Relaxed point defects in BaTiO3 (P4mm)

Each is one defect in a periodic cell, named by the atoms that it adds and removes. Nearby atoms may have rearranged, and its site needn't be the most stable one. Unless it was free, the lattice is the bulk crystal's, which may come from another functional.

In in place of one Ti atom (Ba12InO36Ti11, charge -1), loosely relaxed in r2SCAN:
60
Lattice="-3.9724 -7.9447 -4.1127 3.9724 -7.9447 4.1127 -7.9447 3.9724 4.1127" pbc="T T T"
Ti -5.979 -5.96 -2.158
O -1.985 -11.937 -1.992
O -3.974 -9.959 -2.011
O -1.988 -8.073 -1.997
O -5.979 -7.951 -2.001
O -7.962 -5.951 -2.002
O -4.1 -5.956 -1.994
Ba -3.997 -7.968 -0.008
Ba -7.958 -3.972 -0.031
Ba -3.98 -3.958 -0.015
O -2.009 -13.901 0.101
O -5.956 -9.927 0.097
O -1.972 -9.946 0.111
O -9.931 -5.986 0.095
O -5.975 -5.946 0.114
O -5.934 -1.989 0.092
O -1.981 -1.971 0.128
O -1.988 -5.963 0.15
Ti -5.967 -9.932 2.035
Ti -1.998 -9.94 1.961
Ti -9.934 -5.975 1.955
Ti -5.969 -5.959 1.961
Ti -1.994 -5.962 2.004
In -9.935 -1.988 2.043
Ti -5.947 -1.989 1.952
Ti -1.987 -1.981 1.988
O -5.948 -11.933 2.077
O -2.006 -11.9 2.113
O 1.996 -11.79 2.121
O -7.96 -9.93 2.083
O -3.949 -9.92 2.075
O 0.002 -9.904 2.094
O -5.948 -7.926 2.082
O -1.989 -7.942 2.119
O 1.992 -7.924 2.12
O -7.93 -5.983 2.107
O -3.966 -5.966 2.113
O -0.004 -5.961 2.107
O -5.93 -3.978 2.1
O -1.99 -3.982 2.116
O -7.822 -1.99 2.111
O -3.955 -1.996 2.109
O -5.933 0.007 2.094
O -5.957 -9.933 4.004
Ba -7.941 -7.952 4.083
Ba -3.985 -7.948 4.084
Ba 0.001 -7.946 4.086
Ba -7.933 -3.982 4.098
Ba -3.966 -3.957 4.096
Ba -0.016 -3.965 4.093
Ba -7.935 0.014 4.099
Ba -3.969 -0.012 4.093
O -1.988 -5.971 4.206
O -5.957 -5.931 4.208
O -5.956 -1.984 4.224
Ti -1.997 -5.963 6.074
Ti -5.971 -5.942 6.064
Ti -5.961 -1.984 6.072
O -3.954 -5.934 6.214
Ba -3.97 -3.969 8.196

In in place of one Ti atom (Ba12InO36Ti11, charge +1), loosely relaxed in r2SCAN:
60
Lattice="-3.9724 -7.9447 -4.1127 3.9724 -7.9447 4.1127 -7.9447 3.9724 4.1127" pbc="T T T"
Ti -6.179 -5.947 -2.084
O -2.005 -11.915 -2.001
O -3.964 -9.927 -2
O -2.087 -7.974 -1.985
O -3.369 -7.132 -2.022
O -5.973 -7.904 -1.943
Ba -0.023 -7.916 -0.02
Ba -7.971 -3.937 -0.018
Ba -0.012 -3.925 -0.006
O -1.975 -9.959 0.134
O -5.961 -9.924 0.123
O -9.96 -5.982 0.083
O -5.922 -5.925 0.06
O -1.991 -5.911 0.141
Ba -3.957 -3.892 0.054
O -5.91 -1.969 0.085
O -1.915 -13.906 0.2
Ba -4.032 -8.036 0.196
O -1.985 -1.934 0.161
Ti -9.974 -6.066 1.932
Ti -5.906 -1.966 1.935
Ti -1.996 -9.905 1.981
Ti -5.955 -5.926 1.953
Ti -1.983 -5.895 1.998
Ti -1.965 -1.9 2.011
In -9.786 -1.795 2.019
O -3.997 -13.84 2.097
O 1.875 -11.726 2.123
Ti -6.029 -9.974 2.052
O -3.912 -9.992 2.117
O -7.97 -9.912 2.076
O 0.007 -9.842 2.089
O -6.003 -7.862 2.084
O -1.995 -7.945 2.113
O 1.972 -7.896 2.074
O -8.024 -5.852 2.07
O -3.992 -5.937 2.106
O 0.007 -5.942 2.122
O -1.974 -3.978 2.126
O -5.932 -3.946 2.085
O -7.775 -1.951 2.108
O -3.94 -1.964 2.12
O -5.909 0.046 2.085
O -1.826 -11.994 2.15
O -5.962 -9.879 4.005
Ba -7.971 -7.906 4.032
Ba -3.983 -7.922 4.033
Ba -0.008 -7.921 4.072
Ba -3.972 -3.932 4.062
Ba -0.038 -3.94 4.104
Ba -3.973 -0.011 4.121
O -1.998 -5.955 4.193
O -5.997 -5.895 4.166
O -5.963 -1.951 4.221
Ti -2.102 -5.983 6.046
Ti -6.05 -5.889 6.002
Ti -5.991 -1.993 6.037
O -3.982 -5.97 6.152
O -2.009 -3.978 6.196
Ba -4.026 -4.021 8.056
